Relaxed surfaces of In5Se3As3 (Cm)

Miller indices refer to the conventional cell with roughly a = 7.3 Å, b = 12.6 Å, c = 7.3 Å, beta = 109.5°. A slab's termination, or an adsorbate's site, needn't be the most stable one. Unless it was free, the lattice is the bulk crystal's, which may come from another functional.

A (010) slab (6 As, 10 In and 6 Se atoms), relaxed in r2SCAN+rVV10:
22
Lattice="7.2479 0 0 -2.4562 6.8839 0 0 0 24.8466" pbc="T T F"
Se 2.121 0.998 6.545
As 5.04 4.265 6.845
In 2.786 3.2 7.559
In -2.301 6.736 7.717
In -1.178 3.34 9.109
Se 1.232 4.475 9.241
As 5.591 0.784 9.306
Se 2.394 0.871 11.171
In 7.072 0.142 11.348
As 4.872 4.384 11.293
In 2.408 3.503 11.407
In -1.216 3.503 13.44
In 3.448 0.142 13.498
As 1.248 4.384 13.554
Se 6.018 0.871 13.676
As 1.968 0.784 15.541
Se 4.856 4.475 15.606
In 2.446 3.34 15.738
In 1.323 6.736 17.13
In -0.838 3.2 17.287
As 1.416 4.265 18.002
Se 5.745 0.998 18.301

A (010) slab (12 As, 20 In and 12 Se atoms), relaxed in r2SCAN+rVV10:
44
Lattice="8.3875 0 0 0.106 11.8973 0 0 0 26.9667" pbc="T T F"
Se 6.018 10.121 6.922
As 1.592 11.015 7.608
In 4.148 11.522 7.848
In 6.169 4.725 8.481
Se 0.498 0.85 9.011
As 8.449 7.193 8.956
In 6.396 8.819 9.111
Se 4.155 7.323 9.186
As 4.796 1.654 9.287
In 1.981 8.965 9.355
In 2.436 2.5 9.741
Se 6.306 4.388 11.316
In 8.319 6.043 11.292
As 6.506 10.259 11.338
In 4.38 0.016 11.382
As 2.081 4.456 11.374
In 4.258 6.004 11.524
In 0.277 11.758 11.584
Se 2.409 10.229 11.669
Se 4.328 1.608 13.483
As 8.07 1.597 13.483
In 1.955 2.852 13.483
Se 0.194 7.495 13.483
As 3.873 7.641 13.483
In 6.231 8.731 13.483
Se 2.409 10.229 15.298
In 4.258 6.004 15.442
In 0.277 11.758 15.383
In 4.38 0.016 15.584
As 2.081 4.456 15.592
As 6.506 10.259 15.628
Se 6.306 4.388 15.651
In 8.319 6.043 15.675
In 2.436 2.5 17.225
In 1.981 8.965 17.612
As 4.796 1.654 17.679
Se 4.155 7.323 17.78
In 6.396 8.819 17.855
Se 0.498 0.85 17.956
As 8.449 7.193 18.01
In 6.169 4.725 18.485
In 4.148 11.522 19.118
As 1.592 11.015 19.359
Se 6.018 10.121 20.044

A (001) slab (12 As, 20 In and 12 Se atoms), relaxed in r2SCAN+rVV10 with the first 16 atoms held:
44
Lattice="7.2479 0 0 0 12.6267 0 0 0 28.1079" pbc="T T F"
As 1.254 2.097 11.412
As 4.878 4.217 11.412
As 4.878 8.41 11.412
As 1.254 10.53 11.412
Se 4.84 0 11.511
Se 1.216 6.313 11.511
In 1.107 1.995 14.054
In 4.731 4.318 14.054
In 4.731 8.309 14.054
In 1.107 10.631 14.054
As 6.816 0 14.683
Se 3.677 1.959 14.748
Se 0.053 4.354 14.748
As 3.192 6.313 14.683
Se 0.053 8.273 14.748
Se 3.677 10.667 14.748
As 0.999 0 7.735
In 0.333 4.291 7.714
As 5.894 6.313 7.7
In 0.333 8.336 7.714
Se 6.5 1.762 7.883
Se 2.81 4.05 7.888
Se 2.81 8.577 7.888
Se 6.5 10.865 7.883
In 2.309 0 10.286
In 6.065 6.313 10.392
In 6.08 2.078 10.54
In 2.463 4.216 10.472
In 2.463 8.411 10.472
In 6.08 10.549 10.54
In 7.135 0 17.321
In 3.455 6.313 17.269
In 3.614 2.179 17.387
In 0.02 4.056 17.41
In 0.02 8.571 17.41
In 3.614 10.448 17.387
Se 5.999 6.313 18.247
Se 2.372 0 18.273
As 5.975 2.087 18.522
As 2.411 4.224 18.49
As 2.411 8.403 18.49
As 5.975 10.54 18.522
In 4.761 4.139 20.315
In 4.761 8.487 20.315

A (101) slab (15 As, 25 In and 15 Se atoms), relaxed in r2SCAN+rVV10 with the first 11 atoms held:
55
Lattice="11.8978 0 0 0 12.6267 0 0 0 23.1898" pbc="T T F"
As 4.686 0 11.364
In 8.764 6.313 11.598
In 3.066 1.995 11.741
In 8.857 2.091 11.696
Se 4.327 4.354 11.697
Se 4.327 8.273 11.697
In 8.857 10.536 11.696
In 3.066 10.631 11.741
Se 10.448 0 11.826
As 10.36 4.217 11.767
As 10.36 8.41 11.767
Se 4.076 0 6.714
As 10.54 0 7.188
As 4.664 4.158 7.239
As 4.664 8.469 7.239
Se 10.299 4.301 7.395
Se 10.299 8.326 7.395
In 3.26 2.095 7.878
In 3.386 6.313 7.924
In 3.26 10.532 7.878
In 9.262 2.087 7.982
In 9.262 10.54 7.982
As 7.653 6.313 9.263
In 11.829 0 9.518
In 11.717 4.258 9.533
In 11.717 8.369 9.533
Se 7.232 1.92 9.596
In 5.987 4.337 9.564
In 5.987 8.289 9.564
Se 7.232 10.707 9.596
As 1.41 2.152 9.685
Se 1.461 6.313 9.68
As 1.41 10.475 9.685
As 1.61 6.313 13.286
In 5.945 0 13.654
Se 1.309 1.94 13.773
Se 1.309 10.686 13.773
As 7.483 2.1 13.917
In 5.918 4.223 13.852
In 0.012 4.362 13.937
Se 7.503 6.313 13.945
In 0.012 8.264 13.937
In 5.918 8.404 13.852
As 7.483 10.526 13.917
In 3.192 6.313 15.288
In 3.251 2.276 15.381
In 3.251 10.351 15.381
In 9.53 1.929 15.666
In 9.53 10.698 15.666
Se 4.45 0 15.943
Se 10.44 4.288 15.996
Se 10.44 8.338 15.996
As 4.61 4.277 16.185
As 4.61 8.35 16.185
As 10.591 0 16.818

A (110) slab (6 As, 10 In and 6 Se atoms), relaxed in r2SCAN+rVV10 with the first 9 atoms held:
22
Lattice="7.2795 0 0 -1.2227 7.206 0 0 0 25.4244" pbc="T T F"
In 3.715 0.751 10.858
Se 1.144 1.338 11.311
In 1.223 3.879 11.964
Se 6.081 4.865 12.249
Se 5.025 0.761 13.175
In 4.876 3.263 13.953
As 2.442 4.14 14.257
As 1.008 0.183 14.824
In 2.282 6.686 14.965
Se 1.521 2.586 7.296
As 5.922 5.979 7.858
In 0.859 4.798 8.27
In -0.027 1.205 8.844
As 4.752 2.007 8.874
In 4.906 4.442 9.733
As 2.483 5.396 10.271
In 1.297 2.52 16.001
As 6.112 3.474 16.346
In 5.873 6.06 16.615
Se 3.456 6.648 17.451
In 4.436 2.031 17.62
Se 2.195 2.675 18.459

A (13-3) slab (15 As, 25 In and 15 Se atoms), relaxed in r2SCAN+rVV10 with the first 11 atoms held:
55
Lattice="12.572 0 0 4.1072 11.8828 0 0 0 23.0835" pbc="T T F"
In 2.079 2.926 11.387
Se 4.149 10.49 11.438
In 10.351 3.08 11.496
As 8.018 4.221 11.535
As 12.567 10.443 11.526
As 8.368 10.454 11.533
Se 4.32 4.355 11.551
In 6.256 8.922 11.582
In 10.46 8.903 11.569
Se 12.556 4.559 11.696
In 14.661 8.843 11.691
Se 4.246 9.762 6.151
As 12.55 10.718 6.825
As 8.36 4.699 7.075
As 12.585 4.693 7.051
Se 8.433 10.424 7.221
Se 4.19 4.423 7.34
In 14.632 9.464 7.444
In 6.223 9.273 7.584
In 10.464 3.346 7.764
In 1.908 3.157 7.895
In 6.462 3.276 8.022
In 12.489 11.664 9.154
In 4.095 0.021 9.306
Se 10.473 7.545 9.307
In 12.563 5.95 9.393
As 6.307 7.432 9.434
As 14.64 7.575 9.377
As 1.742 1.164 9.455
Se 10.607 1.409 9.462
In 8.456 5.847 9.533
In 4.128 6.011 9.507
Se 6.309 1.421 9.739
Se 6.24 1.567 13.446
As 2.166 1.493 13.612
As 10.561 1.513 13.619
In 8.321 5.854 13.565
As 14.3 7.105 13.637
In 8.372 0.091 13.652
In 4.111 6.011 13.726
Se 10.599 7.296 13.66
Se 6.268 7.556 13.818
In 4.194 11.814 13.763
In 8.31 11.691 13.918
In 14.692 9.121 15.15
In 6.316 3.396 15.281
In 10.096 9.272 15.324
In 2.114 3.35 15.41
In 10.501 3.39 15.407
Se 12.489 10.436 15.809
Se 4.172 10.374 15.871
As 4.22 4.705 16.048
As 8.402 4.773 16.014
As 8.129 10.513 16.175
Se 12.599 4.221 16.546

A (22-1) slab (12 As, 20 In and 12 Se atoms), relaxed in r2SCAN+rVV10 with the first 16 atoms held:
44
Lattice="7.2795 0 0 1.1627 13.9161 0 0 0 26.6237" pbc="T T F"
As 4.828 11.722 11.169
In 7.261 10.801 11.274
Se 7.411 8.208 11.652
Se 2.409 5.01 12.155
In 4.831 3.997 12.324
In 7.323 0.698 12.675
Se 4.753 1.423 12.831
As 1.191 12.026 13.235
As 3.393 8.398 13.389
In 3.609 10.976 13.39
In 5.89 7.825 13.819
As 6.051 5.222 14.279
In 1.205 4.3 14.383
Se 1.354 1.707 14.761
Se 4.795 12.425 15.265
In 7.217 11.413 15.433
As 7.009 7.538 7.28
As 2.19 4.163 7.734
In 6.49 10.02 7.91
In 2.009 6.686 8.23
Se 4.952 0.791 8.489
In 4.449 3.254 8.55
Se 1.241 11.425 8.948
In 3.811 10.512 9.062
In 5.974 7.101 9.678
Se 3.49 7.99 9.922
As 6.091 4.541 10.105
In 1.273 3.515 10.185
As 1.037 0.94 10.287
In 3.572 0.419 10.658
In 2.448 8.237 15.821
Se 7.098 8.834 15.928
As 4.766 2.068 16.131
As 2.486 5.576 16.333
In 4.927 4.596 16.63
In 7.045 1.068 16.823
In 4.386 11.301 17.625
As 8.06 12.502 17.711
In 0.968 4.496 18.102
Se 3.279 9.128 18.089
In 3.677 1.009 18.155
Se 6.063 5.519 18.756
Se 1.316 2.035 18.905
As 6.016 12.717 19.126
